Relaxed structures from a DFT study of the gas-phase oxidative addition Ru(cymene) + H2 → RuH2(cymene); cymene: p-cymene

They can include metastable forms and fragments. Learned potentials proposed many of the starting structures.

A free molecule (10 C, 14 H and 1 Ru atoms, triplet), relaxed in ωB97X-D3(BJ):
25
pbc="F F F"
Ru -1.298 1.286 0.731
C -0.982 2.952 -2.277
H -2.063 3.047 -2.457
H -0.625 3.893 -1.831
H -0.486 2.834 -3.256
C -0.681 1.778 -1.379
C -1.512 0.616 -1.388
H -2.397 0.592 -2.029
C -1.199 -0.514 -0.573
H -1.847 -1.394 -0.598
C -0.052 -0.513 0.28
C 0.292 -1.743 1.101
H -0.62 -2.363 1.134
C 0.675 -1.411 2.546
H 0.828 -2.334 3.129
H 1.611 -0.832 2.595
H -0.115 -0.818 3.034
C 1.392 -2.556 0.405
H 1.098 -2.823 -0.622
H 1.607 -3.487 0.955
H 2.326 -1.973 0.345
C 0.782 0.649 0.284
H 1.673 0.68 0.915
C 0.47 1.778 -0.533
H 1.122 2.655 -0.512

A free molecule (10 C, 14 H and 1 Ru atoms, singlet), relaxed in ωB97X-D3(BJ):
25
pbc="F F F"
Ru 0.078 1.846 0.657
C 3.488 1.626 0.21
H 3.546 2.459 -0.506
H 4.254 0.883 -0.073
H 3.748 2.013 1.207
C 2.114 1.004 0.211
C 1.319 0.982 -0.977
H 1.7 1.452 -1.887
C 0.036 0.357 -0.99
H -0.546 0.357 -1.914
C -0.489 -0.262 0.187
C -1.831 -0.975 0.177
H -2.107 -1.138 1.233
C -2.945 -0.144 -0.466
H -2.758 0.022 -1.539
H -3.915 -0.659 -0.376
H -3.026 0.842 0.018
C -1.699 -2.349 -0.495
H -2.649 -2.905 -0.45
H -1.421 -2.236 -1.556
H -0.92 -2.956 -0.008
C 0.312 -0.25 1.371
H -0.068 -0.724 2.279
C 1.594 0.377 1.385
H 2.186 0.378 2.303

A free molecule (10 C, 16 H and 1 Ru atoms, singlet), relaxed in ωB97X-D3(BJ):
27
pbc="F F F"
Ru -0.283 0.521 1.553
C -1.516 -2.565 2.414
H -2.327 -2.088 2.984
H -0.732 -2.874 3.12
H -1.929 -3.471 1.94
C -0.968 -1.629 1.366
C -1.874 -0.799 0.621
H -2.944 -0.851 0.84
C -1.399 0.132 -0.315
H -2.098 0.788 -0.838
C 0.015 0.301 -0.507
C 0.517 1.33 -1.503
H -0.229 2.143 -1.502
C 1.867 1.941 -1.124
H 2.686 1.209 -1.22
H 2.103 2.78 -1.797
H 1.849 2.312 -0.089
C 0.553 0.707 -2.905
H 0.856 1.453 -3.657
H 1.277 -0.125 -2.942
H -0.432 0.308 -3.196
C 0.905 -0.568 0.207
H 1.981 -0.447 0.084
C 0.415 -1.566 1.101
H 1.11 -2.201 1.654
H 1.02 1.145 2.245
H -0.423 2.117 1.464

An intermediate (10 C, 16 H and 1 Ru atoms, triplet), relaxed in ωB97X-D3(BJ):
27
pbc="F F F"
Ru -0.102 0.211 1.75
C 2.345 -2.175 2.066
H 2.908 -1.6 2.815
H 1.722 -2.911 2.595
H 3.071 -2.727 1.445
C 1.499 -1.266 1.213
C 1.926 0.061 0.902
H 2.854 0.44 1.338
C 1.141 0.911 0.076
H 1.477 1.932 -0.12
C -0.098 0.466 -0.48
C -0.889 1.374 -1.404
H -0.583 2.406 -1.161
C -2.402 1.279 -1.195
H -2.92 2.041 -1.799
H -2.794 0.297 -1.504
H -2.661 1.434 -0.137
C -0.507 1.097 -2.865
H 0.578 1.207 -3.022
H -1.025 1.791 -3.547
H -0.785 0.069 -3.15
C -0.507 -0.863 -0.187
H -1.459 -1.233 -0.57
C 0.274 -1.713 0.647
H -0.087 -2.717 0.88
H -1.343 0.422 2.97
H -1.633 -0.232 2.444

A free molecule (10 C, 14 H and 1 Ru atoms, triplet), relaxed in ωB97X-V:
25
pbc="F F F"
Ru -1.308 1.277 0.69
C -0.977 2.951 -2.287
H -2.057 3.038 -2.486
H -0.634 3.898 -1.84
H -0.464 2.832 -3.257
C -0.683 1.782 -1.378
C -1.504 0.611 -1.398
H -2.38 0.577 -2.054
C -1.193 -0.515 -0.576
H -1.835 -1.402 -0.608
C -0.057 -0.503 0.295
C 0.29 -1.738 1.113
H -0.629 -2.351 1.161
C 0.703 -1.417 2.553
H 0.856 -2.346 3.127
H 1.65 -0.851 2.588
H -0.07 -0.817 3.062
C 1.369 -2.562 0.395
H 1.054 -2.824 -0.629
H 1.585 -3.497 0.94
H 2.309 -1.987 0.318
C 0.768 0.667 0.31
H 1.648 0.71 0.959
C 0.458 1.793 -0.514
H 1.102 2.677 -0.485
